Relaxed structures from a DFT study of these cases:
- MoCl5 adsorbed on a full inhibitor layer of aniline (bound by aniline + OH* → C6H6N* + H2O; 3.9 per nm²) on amorphous Ta2O5 with 4.7 OH per nm²
- the reaction [C6H6N]* + MoCl5 → Cl* + [C6H6N]MoCl4* at a full inhibitor layer of aniline (bound by aniline + OH* → C6H6N* + H2O; 3.9 per nm²) on amorphous Ta2O5 with 4.7 OH per nm²
- the reaction MoCl5 → MoCl4* + Cl* at a full inhibitor layer of aniline (bound by aniline + OH* → C6H6N* + H2O; 3.9 per nm²) on amorphous Ta2O5 with 4.7 OH per nm²
- MoCl5 adsorbed on a full inhibitor layer of aniline (bound by aniline + OH* → C6H6N* + H2O; 3.9 per nm²), less one molecule per cell, on amorphous Ta2O5 with 4.7 OH per nm²
- the reaction [C6H6N]* + MoCl5 → Cl* + [C6H6N]MoCl4 at a full inhibitor layer of aniline (bound by aniline + OH* → C6H6N* + H2O; 3.9 per nm²), less one molecule per cell, on amorphous Ta2O5 with 4.7 OH per nm²
- the reaction MoCl5 → MoCl4* + Cl* at a full inhibitor layer of aniline (bound by aniline + OH* → C6H6N* + H2O; 3.9 per nm²), less one molecule per cell, on amorphous Ta2O5 with 4.7 OH per nm²
- the reaction O-H* + MoCl5 → O-MoCl4* + HCl at a full inhibitor layer of aniline (bound by aniline + OH* → C6H6N* + H2O; 3.9 per nm²), less one molecule per cell, on amorphous Ta2O5 with 4.7 OH per nm²

They can include metastable forms and reference structures, such as a clean host or a free molecule. Learned potentials proposed many of the starting structures, and made any amorphous part.

A slab (C18ClH26N3O62Ta24), relaxed in r2SCAN+rVV10 with the first 49 atoms held:
134
Lattice="11.1278 0 0 -0.443 11.4116 0 0 0 30" pbc="T T F"
H 3.724 9.519 6
H 2.882 7.387 6.176
O 2.842 9.295 6.318
O 2.924 6.495 6.567
H 0.595 9.244 6.573
H 1.854 0.684 7.546
O 0.745 9.534 7.479
H 6.773 5.905 7.679
O 9.882 7.999 7.74
O 7.698 6.181 7.752
O 4.599 10.291 7.785
O 2.536 0.328 8.125
O 4.84 5.154 8.054
Ta 2.679 9.712 8.248
Ta 3.183 6.081 8.387
O 7.596 0.341 8.471
O 9.711 10.951 8.577
H 5.228 4.593 8.747
O 1.61 5.16 8.701
O 10.525 2.332 8.774
O 10.202 5.142 8.752
Ta 9.133 6.652 8.841
O 3.209 7.957 8.753
Ta 5.841 0.005 9.033
O 1.934 2.64 8.963
Ta 10.502 9.309 9.037
O 4.866 1.625 9.154
Ta 9.224 1.087 9.33
Ta 0.371 3.85 9.551
O 7.918 2.576 9.663
O 1.227 9.525 9.707
Ta 3.028 1.444 9.814
O 8.508 8.423 9.819
O 3.427 10.754 9.916
O -0.254 7.551 10.129
O 3.652 5.793 10.381
O 8.093 5.995 10.474
O 5.946 4.169 10.618
O 5.814 10.594 10.649
Ta 7.89 4.029 10.814
O 9.86 3.814 10.904
O 9.649 0.663 11.041
O 5.704 8.032 10.97
O 10.435 9.963 11.014
O 1.763 1.004 11.234
O 3.557 2.826 11.165
O 1.224 3.877 11.188
Ta 7.494 7.897 11.373
O 2.809 8.551 11.393
Ta 4.323 4.606 11.552
Ta 0.82 8.412 11.567
Ta 4.367 9.517 11.555
Ta -0.264 11.358 12.278
O 1.354 6.806 12.491
O 7.631 9.367 12.541
O 3.805 11.185 12.523
O -0.064 1.991 12.587
O 8.008 3.478 12.572
Ta 1.93 2.699 12.696
O 1.007 9.972 12.731
O 10.276 8.062 12.755
O 2.911 4.627 12.935
O 5.388 5.472 12.915
Ta 10.069 3.608 12.955
O 9.956 5.444 12.966
O 7.725 6.808 13.005
O 4.835 8.909 13.255
O 3.55 2.323 13.684
O 9.607 10.959 13.653
O 1.645 0.857 13.775
H 7.975 1.335 13.793
O 0.773 3.925 13.794
Ta 3.512 0.4 14.076
O 7.516 0.541 14.088
Ta 1.838 5.848 14.115
Ta 9.71 6.984 14.117
Ta 6.544 5.918 14.322
Ta 8.031 10.091 14.307
O 9.352 3.182 14.715
O 2.933 7.34 14.668
O 0.195 6.522 14.982
O 8.735 8.469 14.978
Ta 4.242 8.616 15.088
O 3.099 10.131 15.054
O 8.376 5.686 15.166
O 6.19 9.981 15.215
O 4.932 0.908 15.343
H 10.745 0.944 15.272
H 3.236 3.966 15.287
O 6.37 4.254 15.286
O 5.712 7.206 15.279
N 2.734 4.786 15.625
Ta 8.087 3.783 15.946
Ta 6.581 0.382 16.044
C 10.664 1.035 16.343
N 8.273 10.928 16.349
O 7.433 2.084 16.383
H 1.156 2.43 16.474
H 1.763 9.443 16.921
C 9.68 0.323 17.027
C 0.415 1.866 17.032
C 2.966 4.962 16.978
H 8.041 10.153 16.969
H 4.405 3.367 17.098
N 4.287 8.588 17.121
H 1.562 6.581 17.205
H 5.111 8.135 17.504
C 3.88 4.137 17.656
C 2.284 5.947 17.708
O 5.663 11.37 17.79
C 2.21 9.593 17.895
Cl 8.781 4.452 18.019
C 3.528 9.166 18.126
C 9.607 0.453 18.42
C 0.338 1.995 18.412
H 5.027 10.916 18.366
H 0.465 10.515 18.701
H 1.022 2.65 18.938
C 1.476 10.187 18.907
C 4.112 4.305 19.013
H 8.387 11.333 18.961
C 10.491 1.278 19.101
C 2.523 6.107 19.064
C 4.063 9.335 19.416
H 4.821 3.657 19.515
H 1.991 6.88 19.607
H 5.062 8.962 19.625
C 3.438 5.293 19.727
H 10.409 1.369 20.178
C 2.02 10.366 20.177
C 3.313 9.926 20.427
H 3.619 5.424 20.786
H 1.437 10.835 20.96
H 3.747 10.039 21.414
